Relaxed crystal structures

CaPdSn2 (Cmcm), relaxed in r2SCAN:
{"group": "Cmcm", "cell": {"a": 4.441, "b": 11.258, "c": 7.439}, "sites": [["Ca", "4c", 0, 0.0693, 0.25], ["Pd", "4c", 0, 0.797, 0.25], ["Sn", "8f", 0, 0.3582, 0.0453]]}

CaHfSb2 (R-3m), relaxed in r2SCAN:
{"group": "R-3m", "cell": {"a": 4.211, "c": 21.863}, "sites": [["Ca", "3a", 0, 0, 0], ["Hf", "3b", 0, 0, 0.5], ["Sb", "6c", 0, 0, 0.2416]]}

CaAcHg2 (Fm-3m), relaxed in r2SCAN:
{"group": "Fm-3m", "cell": {"a": 7.829}, "sites": [["Ca", "4a", 0, 0, 0], ["Ac", "4b", 0.5, 0.5, 0.5], ["Hg", "8c", 0.25, 0.25, 0.25]]}

CaZrPd2 (P4/mmm), relaxed in r2SCAN:
{"group": "P4/mmm", "cell": {"a": 3.395, "c": 7.153}, "sites": [["Ca", "1a", 0, 0, 0], ["Zr", "1b", 0, 0, 0.5], ["Pd", "2h", 0.5, 0.5, 0.296]]}

CaZrPd2 (Fm-3m), relaxed in r2SCAN:
{"group": "Fm-3m", "cell": {"a": 6.792}, "sites": [["Ca", "4a", 0, 0, 0], ["Zr", "4b", 0.5, 0.5, 0.5], ["Pd", "8c", 0.25, 0.25, 0.25]]}

CaLaGa2 (Amm2), relaxed in r2SCAN:
{"group": "Amm2", "cell": {"a": 4.266, "b": 4.512, "c": 11.338}, "sites": [["Ca", "2a", 0, 0, 0], ["La", "2b", 0.5, 0, 0.2782], ["Ga", "2a", 0, 0, 0.7037], ["Ga", "2b", 0.5, 0, 0.5687]]}

CaCuIn2 (Cmcm), relaxed in PBEsol:
{"group": "Cmcm", "cell": {"a": 4.388, "b": 10.621, "c": 7.383}, "sites": [["Ca", "4c", 0, 0.0674, 0.25], ["Cu", "4c", 0, 0.7846, 0.25], ["In", "8f", 0, 0.3567, 0.051]]}

BaCaHg2 (Fm-3m), relaxed in r2SCAN:
{"group": "Fm-3m", "cell": {"a": 7.973}, "sites": [["Ca", "4a", 0, 0, 0], ["Ba", "4b", 0.5, 0.5, 0.5], ["Hg", "8c", 0.25, 0.25, 0.25]]}
